Relaxed structures: P21/m Zn3Mo2O9(001) on I4/mmm Dy2O2Te(102)

2 cells of Zn3Mo2O9(001) on 2 of Dy2O2Te(102), with [100] along [010]; the film is strained by +3.1% and +1.0% in the plane and −1.8% along its normal. The learned potential PET-MAD placed the film on the substrate, for up to three pairs of terminations. DFT then relaxed up to 6 Å on each side of the interface, with the rest of the substrate held and the rest of the film rigid, and the same atoms of each slab alone.

The interface (56 Dy, 24 Mo, 164 O, 28 Te and 36 Zn atoms), relaxed in r2SCAN+rVV10:
308
Lattice="7.797 0 0 0 14.6213 0 0 0 60.48" pbc="T T F"
Dy 0 8.562 7.498
Dy 3.898 8.562 7.498
O 1.948 9.496 7.742
O 5.846 9.496 7.742
O 1.95 2.399 7.937
O 5.849 2.399 7.937
Te 1.944 6.035 7.851
Te 5.843 6.035 7.851
Dy 0 3.316 8.482
Dy 3.899 3.316 8.482
Dy 1.95 0.509 9.126
Dy 5.848 0.509 9.126
Te 3.891 12.494 9.505
Te 7.79 12.494 9.505
O 0 1.449 9.612
O 3.898 1.449 9.612
O 0 8.789 9.584
O 3.898 8.789 9.584
Dy 1.948 9.761 10.022
Dy 5.847 9.761 10.022
Dy -0.001 6.817 10.659
Dy 3.898 6.817 10.659
Te 1.949 4.119 11.189
Te 5.847 4.119 11.189
O 1.949 7.792 11.197
O 5.848 7.792 11.197
O 1.949 0.5 11.291
O 5.848 0.5 11.291
Dy 3.897 1.395 11.872
Dy 7.796 1.395 11.872
Dy 1.949 13.104 12.273
Dy 5.847 13.104 12.273
O 0 6.739 12.864
O 3.899 6.739 12.864
Te 0 10.395 12.864
Te 3.899 10.395 12.864
O 0 14.05 12.864
O 3.899 14.05 12.864
Dy 1.949 7.657 13.442
Dy 5.848 7.657 13.442
Dy 0 4.782 13.934
Dy 3.899 4.782 13.934
Te 1.949 2.045 14.513
Te 5.848 2.045 14.513
O 1.949 5.7 14.513
O 5.848 5.7 14.513
O 1.949 13.011 14.513
O 5.848 13.011 14.513
Dy 0 13.929 15.091
Dy 3.899 13.929 15.091
Dy 1.949 11.053 15.583
Dy 5.848 11.053 15.583
O 0 4.66 16.162
O 3.899 4.66 16.162
Te 0 8.316 16.162
Te 3.899 8.316 16.162
O 0 11.971 16.162
O 3.899 11.971 16.162
Dy 1.949 5.579 16.74
Dy 5.848 5.579 16.74
Dy 0 2.703 17.232
Dy 3.899 2.703 17.232
O 1.949 3.621 17.811
O 5.848 3.621 17.811
O 1.949 10.932 17.811
O 5.848 10.932 17.811
Te 1.949 14.587 17.811
Te 5.848 14.587 17.811
Dy 0 11.85 18.389
Dy 3.899 11.85 18.389
Dy 1.949 8.974 18.881
Dy 5.848 8.974 18.881
O 0 2.582 19.46
O 3.899 2.582 19.46
Te 0 6.237 19.46
Te 3.899 6.237 19.46
O 0 9.892 19.46
O 3.899 9.892 19.46
Dy 1.949 3.5 20.038
Dy 5.848 3.5 20.038
Dy 0 0.624 20.53
Dy 3.899 0.624 20.53
O 1.949 1.542 21.108
O 5.848 1.542 21.108
O 1.949 8.853 21.108
O 5.848 8.853 21.108
Te 1.949 12.508 21.108
Te 5.848 12.508 21.108
Dy 0 9.771 21.687
Dy 3.899 9.771 21.687
Dy 1.949 6.895 22.179
Dy 5.848 6.895 22.179
O 0 0.502 22.758
O 3.899 0.502 22.758
Te 0 4.158 22.758
Te 3.899 4.158 22.758
O 0 7.813 22.758
O 3.899 7.813 22.758
Dy 1.949 1.421 23.336
Dy 5.848 1.421 23.336
Dy 0 13.166 23.828
Dy 3.899 13.166 23.828
O 1.949 6.774 24.406
O 5.848 6.774 24.406
Te 1.949 10.429 24.406
Te 5.848 10.429 24.406
O 1.949 14.084 24.406
O 5.848 14.084 24.406
Dy 0.001 7.719 25.001
Dy 3.898 7.731 25.005
Dy 5.822 4.837 25.432
Dy 1.977 4.842 25.466
Te 3.905 2.144 25.997
O 0.001 5.695 25.994
O 3.9 5.752 26.019
O 3.892 13.012 26.044
O 0.004 13.054 26.093
Te 0.009 1.977 26.343
Dy 1.975 13.963 26.606
Dy 5.816 13.968 26.595
Dy 3.907 11.059 27.288
Dy 7.791 11.071 27.279
O 1.956 4.812 27.726
O 5.835 4.8 27.665
Te 5.884 8.369 27.701
O 1.948 12.055 27.736
O 5.848 12.07 27.689
Te 1.948 8.335 27.773
Dy 7.785 5.742 28.163
Dy 3.918 5.764 28.25
Dy 5.832 2.957 28.802
Dy 1.949 2.961 28.89
Te 3.876 0.169 29.225
O 3.931 3.831 29.366
O 7.735 3.879 29.374
O 3.922 11.271 29.478
O 7.776 11.294 29.477
Dy 1.966 12.121 29.876
Dy 5.848 12.168 29.863
Te 7.755 0.115 30.022
O 4.509 6.484 30.5
O 1.868 10.097 31.107
O 1.879 2.849 31.166
O 5.21 12.862 31.954
O 4.465 1.299 32.246
Mo 4.127 6.368 32.175
O 2.362 6.337 32.325
O 2.405 13.615 32.371
Zn 0.461 14.233 32.498
Mo 4.117 14.161 32.501
Mo 1.051 9.956 32.605
Mo 1.189 3.091 32.718
O 0.086 4.532 32.818
O 0.08 8.428 32.766
O 4.888 4.897 32.881
Zn 0.568 6.484 32.948
O 0.034 11.373 32.856
O 4.776 7.819 33.044
O 0.304 1.615 33.171
Zn 4.435 2.96 33.158
Zn 4.194 9.549 33.649
O 2.581 3.282 33.794
O 2.383 9.917 33.817
O 4.54 14.088 34.195
O 7.422 13.845 34.322
Zn 6.63 12.039 34.415
Zn 6.549 4.657 34.52
O 5.749 10.195 34.518
O 5.797 2.809 34.573
O 7.308 6.501 34.571
Zn 6.644 8.354 34.63
Zn 6.629 1.019 34.666
O 2.723 6.544 35.635
O 2.638 13.827 35.846
O 0.466 4.302 35.895
O 0.459 8.742 35.925
O 0.438 11.604 35.92
Zn 0.729 13.78 35.937
O 0.459 1.41 35.99
Zn 0.805 6.415 35.994
O 5.166 5.087 36.073
O 5.17 7.992 36.075
O 5.247 12.387 36.147
Zn 4.852 2.784 36.246
O 5.244 0.709 36.32
Zn 4.884 10.403 36.27
O 2.953 2.846 36.476
Mo 4.253 6.538 36.532
O 2.963 10.193 36.462
Mo 4.253 13.848 36.532
Mo 1.212 2.87 36.662
Mo 1.212 10.18 36.662
O 0.641 6.531 37.881
O 0.641 13.842 37.881
O 5.51 2.871 38.031
O 5.51 10.182 38.031
O 3.889 6.527 38.255
O 3.889 13.837 38.255
O 0.956 2.872 38.403
O 0.956 10.183 38.403
Mo 0.39 6.533 39.622
Mo 0.39 13.843 39.622
Mo 5.147 2.861 39.754
Mo 5.147 10.172 39.754
O 6.448 6.504 39.9
O 6.448 13.815 39.9
Zn 4.521 6.541 40.081
Zn 4.521 13.852 40.081
O 4.214 1.402 40.196
O 4.213 4.297 40.2
O 4.214 8.713 40.196
O 4.213 11.608 40.2
Zn 0.8 2.867 40.312
Zn 0.8 10.177 40.312
O 1.135 0.671 40.35
O 1.113 5.098 40.367
O 1.135 7.982 40.35
O 1.113 12.409 40.367
O 6.671 2.904 40.64
O 6.671 10.214 40.64
O 3.529 6.522 41.74
O 3.529 13.833 41.74
Zn 2.769 1.048 41.783
O 2.002 2.881 41.826
Zn 2.767 4.701 41.785
Zn 2.769 8.359 41.783
O 2.002 10.191 41.826
Zn 2.767 12.012 41.785
O 6.66 6.503 42.929
O 6.66 13.813 42.929
O 4.397 1.424 43.213
O 4.423 4.307 43.199
O 4.397 8.735 43.213
O 4.423 11.618 43.199
Zn 4.735 6.526 43.253
Zn 4.735 13.837 43.253
O 1.318 0.685 43.37
O 1.323 5.1 43.37
O 1.318 7.996 43.37
O 1.323 12.41 43.37
Zn 1.014 2.862 43.488
Zn 1.014 10.173 43.488
O 6.884 2.891 43.669
O 6.884 10.201 43.669
Mo 0.388 6.538 43.814
Mo 0.388 13.848 43.814
Mo 5.144 2.87 43.944
Mo 5.144 10.18 43.944
O 4.573 6.531 45.162
O 4.573 13.842 45.162
O 1.645 2.871 45.313
O 1.645 10.182 45.313
O 0.025 6.527 45.537
O 0.025 13.837 45.537
O 4.888 2.872 45.685
O 4.888 10.183 45.685
Mo 4.322 6.533 46.904
Mo 4.322 13.843 46.904
Mo 1.282 2.861 47.036
Mo 1.282 10.172 47.036
O 2.583 6.504 47.181
O 2.583 13.815 47.181
Zn 0.648 6.513 47.326
Zn 0.648 13.824 47.326
O 0.345 1.415 47.453
O 0.343 4.305 47.461
O 0.345 8.725 47.453
O 0.343 11.616 47.461
O 5.042 0.665 47.644
Zn 4.742 2.878 47.582
O 5.06 5.095 47.638
O 5.042 7.976 47.644
Zn 4.742 10.189 47.582
O 5.06 12.406 47.638
O 2.811 2.866 47.938
O 2.811 10.176 47.938
O 7.465 6.527 48.984
O 7.465 13.837 48.984
Zn 6.739 1.055 49.147
O 5.953 2.872 49.089
Zn 6.739 8.365 49.147
O 5.953 10.183 49.089
Zn 6.749 4.686 49.157
Zn 6.749 11.997 49.157
Zn 1.107 6.536 50.217
Zn 1.107 13.847 50.217
O 0.687 1.354 50.41
O 0.689 4.397 50.42
O 0.687 8.665 50.41
O 0.689 11.707 50.42
O 2.929 6.532 50.479
O 2.929 13.843 50.479
Zn 4.801 2.877 50.602
Zn 4.801 10.188 50.602
O 5.398 0.761 50.752
O 5.398 4.987 50.751
O 5.398 8.071 50.752
O 5.398 12.297 50.751
Mo 1.298 2.873 51.209
Mo 4.551 6.529 51.231
Mo 1.298 10.183 51.209
Mo 4.551 13.84 51.231
O 3.09 2.868 51.303
O 3.09 10.178 51.303
O 0.689 2.871 52.779
O 0.689 10.182 52.779
O 4.35 6.531 52.898
O 4.35 13.842 52.898

The strained slab of P21/m Zn3Mo2O9(001) alone (24 Mo, 108 O and 36 Zn atoms), relaxed in r2SCAN+rVV10:
168
Lattice="7.797 0 0 0 14.6213 0 0 0 35.84" pbc="T T F"
O 1.091 10.041 6.778
O 1.454 2.938 6.945
O 4.72 6.477 6.893
O 4.855 13.902 6.893
O 2.452 14.006 8.394
O 2.42 6.394 8.496
Mo 4.202 6.381 8.49
Mo 0.94 10.021 8.453
Mo 4.259 14.025 8.463
Mo 1.059 2.973 8.579
O 0.117 4.486 8.947
O 0.152 1.45 9.027
O 0.099 8.476 8.968
O 0.042 11.47 8.978
Zn 0.645 6.502 9.104
O 4.891 0.957 9.192
O 4.879 4.856 9.204
O 2.585 10.063 9.184
Zn 0.838 14.168 9.211
O 4.855 7.83 9.382
O 4.891 12.658 9.408
Zn 4.468 2.887 9.482
O 2.572 2.982 9.515
Zn 4.303 9.713 9.638
Zn 6.52 12.018 10.401
Zn 6.598 4.688 10.634
O 7.413 13.832 10.597
Zn 6.592 1.052 10.65
O 7.362 6.486 10.71
Zn 6.637 8.325 10.701
O 5.779 10.149 10.707
O 5.891 2.882 10.813
O 2.729 6.541 11.793
O 2.716 13.821 11.819
O 0.468 1.415 12.104
O 0.504 4.299 12.096
O 0.447 8.741 12.09
O 0.48 11.603 12.121
Zn 0.815 6.43 12.165
Zn 0.768 13.709 12.158
O 5.199 0.633 12.256
O 5.173 5.063 12.272
O 5.21 7.945 12.303
O 5.205 12.382 12.296
Zn 4.873 2.9 12.424
Zn 4.896 10.309 12.421
O 2.951 10.142 12.495
O 2.954 2.824 12.56
Mo 4.252 6.515 12.706
Mo 4.252 13.826 12.706
Mo 1.212 2.847 12.837
Mo 1.212 10.158 12.837
O 0.64 6.509 14.055
O 0.64 13.819 14.055
O 5.51 2.849 14.205
O 5.51 10.159 14.205
O 3.889 6.504 14.43
O 3.889 13.815 14.43
O 0.956 2.85 14.578
O 0.956 10.161 14.578
Mo 0.389 6.51 15.797
Mo 0.389 13.821 15.797
Mo 5.146 2.839 15.928
Mo 5.146 10.15 15.928
O 6.447 6.482 16.074
O 6.447 13.793 16.074
Zn 4.52 6.519 16.255
Zn 4.52 13.829 16.255
O 4.213 1.38 16.371
O 4.213 4.275 16.374
O 4.213 8.691 16.371
O 4.213 11.586 16.374
O 1.134 0.649 16.525
Zn 0.799 2.844 16.487
O 1.112 5.075 16.541
O 1.134 7.959 16.525
Zn 0.799 10.155 16.487
O 1.112 12.386 16.541
O 6.671 2.881 16.815
O 6.671 10.192 16.815
O 3.529 6.5 17.915
O 3.529 13.81 17.915
Zn 2.768 1.026 17.958
O 2.001 2.858 18.001
Zn 2.767 4.679 17.96
Zn 2.768 8.336 17.958
O 2.001 10.169 18.001
Zn 2.767 11.99 17.96
O 6.659 6.48 19.103
O 6.659 13.791 19.103
O 4.396 1.402 19.388
O 4.422 4.285 19.374
Zn 4.734 6.504 19.427
O 4.396 8.712 19.388
O 4.422 11.595 19.374
Zn 4.734 13.815 19.427
O 1.317 0.663 19.545
O 1.322 5.077 19.544
O 1.317 7.974 19.545
O 1.322 12.388 19.544
Zn 1.013 2.84 19.663
Zn 1.013 10.15 19.663
O 6.883 2.868 19.843
O 6.883 10.179 19.843
Mo 0.387 6.515 19.988
Mo 0.387 13.826 19.988
Mo 5.144 2.847 20.119
Mo 5.144 10.158 20.119
O 4.572 6.509 21.337
O 4.572 13.819 21.337
O 1.645 2.849 21.487
O 1.645 10.159 21.487
O 0.024 6.504 21.712
O 0.024 13.815 21.712
O 4.888 2.85 21.859
O 4.888 10.161 21.859
Mo 4.321 6.51 23.079
Mo 4.321 13.821 23.079
Mo 1.282 2.839 23.21
Mo 1.282 10.15 23.21
O 2.582 6.482 23.356
O 2.582 13.793 23.356
Zn 0.648 6.491 23.501
Zn 0.648 13.802 23.501
O 0.345 1.392 23.627
O 0.342 4.283 23.635
O 0.345 8.703 23.627
O 0.342 11.594 23.635
O 5.041 0.643 23.819
Zn 4.742 2.856 23.756
O 5.059 5.073 23.812
O 5.041 7.954 23.819
Zn 4.742 10.166 23.756
O 5.059 12.384 23.812
O 2.81 2.843 24.113
O 2.81 10.154 24.113
O 7.464 6.504 25.159
O 7.464 13.815 25.159
Zn 6.739 1.032 25.322
O 5.952 2.85 25.263
Zn 6.749 4.664 25.331
Zn 6.739 8.343 25.322
O 5.952 10.16 25.263
Zn 6.749 11.975 25.331
Zn 1.107 6.514 26.391
Zn 1.107 13.825 26.391
O 0.686 1.332 26.585
O 0.688 4.374 26.595
O 0.686 8.642 26.585
O 0.688 11.685 26.595
O 2.929 6.51 26.654
O 2.929 13.82 26.654
Zn 4.801 2.855 26.776
Zn 4.801 10.166 26.776
O 5.398 0.738 26.926
O 5.397 4.964 26.925
O 5.398 8.049 26.926
O 5.397 12.275 26.925
Mo 1.298 2.85 27.384
Mo 4.55 6.507 27.405
Mo 1.298 10.161 27.384
Mo 4.55 13.818 27.405
O 3.09 2.845 27.477
O 3.09 10.156 27.477
O 0.688 2.849 28.953
O 0.688 10.16 28.953
O 4.349 6.509 29.073
O 4.349 13.819 29.073
